Relaxed crystal structures

SrTlBi2 (P4/mmm), relaxed in r2SCAN:
{"group": "P4/mmm", "cell": {"a": 5.051, "c": 5.049}, "sites": [["Sr", "1a", 0, 0, 0], ["Tl", "1c", 0.5, 0.5, 0], ["Bi", "2e", 0, 0.5, 0.5]]}

Sr2TlBi5 (I4/mmm), relaxed in r2SCAN:
{"group": "I4/mmm", "cell": {"a": 8.96, "c": 6.847}, "sites": [["Sr", "4d", 0, 0.5, 0.25], ["Tl", "2a", 0, 0, 0], ["Bi", "2b", 0, 0, 0.5], ["Bi", "8h", 0.2513, 0.2513, 0]]}

Sr2TlBi5 (I4/mmm), relaxed in r2SCAN:
{"group": "I4/mmm", "cell": {"a": 7.143, "c": 10.113}, "sites": [["Sr", "4c", 0, 0.5, 0], ["Tl", "2a", 0, 0, 0], ["Bi", "2b", 0, 0, 0.5], ["Bi", "8f", 0.25, 0.25, 0.25]]}

Sr2Tl3Bi5 (Cmmm), relaxed in r2SCAN:
{"group": "Cmmm", "cell": {"a": 25.279, "b": 4.939, "c": 5.156}, "sites": [["Tl", "2a", 0, 0, 0], ["Sr", "4g", 0.3997, 0, 0], ["Tl", "4g", 0.2026, 0, 0], ["Bi", "2c", 0.5, 0, 0.5], ["Bi", "4h", 0.0995, 0, 0.5], ["Bi", "4h", 0.2975, 0, 0.5]]}

NaSr2Bi7 (Cmmm), relaxed in r2SCAN:
{"group": "Cmmm", "cell": {"a": 4.733, "b": 27.376, "c": 4.975}, "sites": [["Na", "2a", 0, 0, 0], ["Sr", "4i", 0, 0.1855, 0], ["Bi", "2c", 0.5, 0, 0.5], ["Bi", "4i", 0, 0.4117, 0], ["Bi", "4j", 0, 0.092, 0.5], ["Bi", "4j", 0, 0.2897, 0.5]]}

Sr2Tl3Bi3 (Fmmm), relaxed in r2SCAN:
{"group": "Fmmm", "cell": {"a": 10.455, "b": 9.986, "c": 9.834}, "sites": [["Sr", "8e", 0.25, 0.25, 0], ["Tl", "4a", 0, 0, 0], ["Bi", "4b", 0, 0, 0.5], ["Tl", "8c", 0, 0.25, 0.25], ["Bi", "8d", 0.25, 0, 0.25]]}

KSr2Bi6 (Cmcm), relaxed in r2SCAN:
{"group": "Cmcm", "cell": {"a": 14.868, "b": 18.645, "c": 4.523}, "sites": [["K", "4c", 0, 0.0986, 0.25], ["Sr", "8g", 0.3352, 0.1044, 0.25], ["Bi", "4c", 0, 0.7392, 0.25], ["Bi", "8g", 0.3328, 0.7406, 0.25], ["Bi", "4c", 0, 0.4422, 0.25], ["Bi", "8g", 0.3262, 0.4446, 0.25]]}
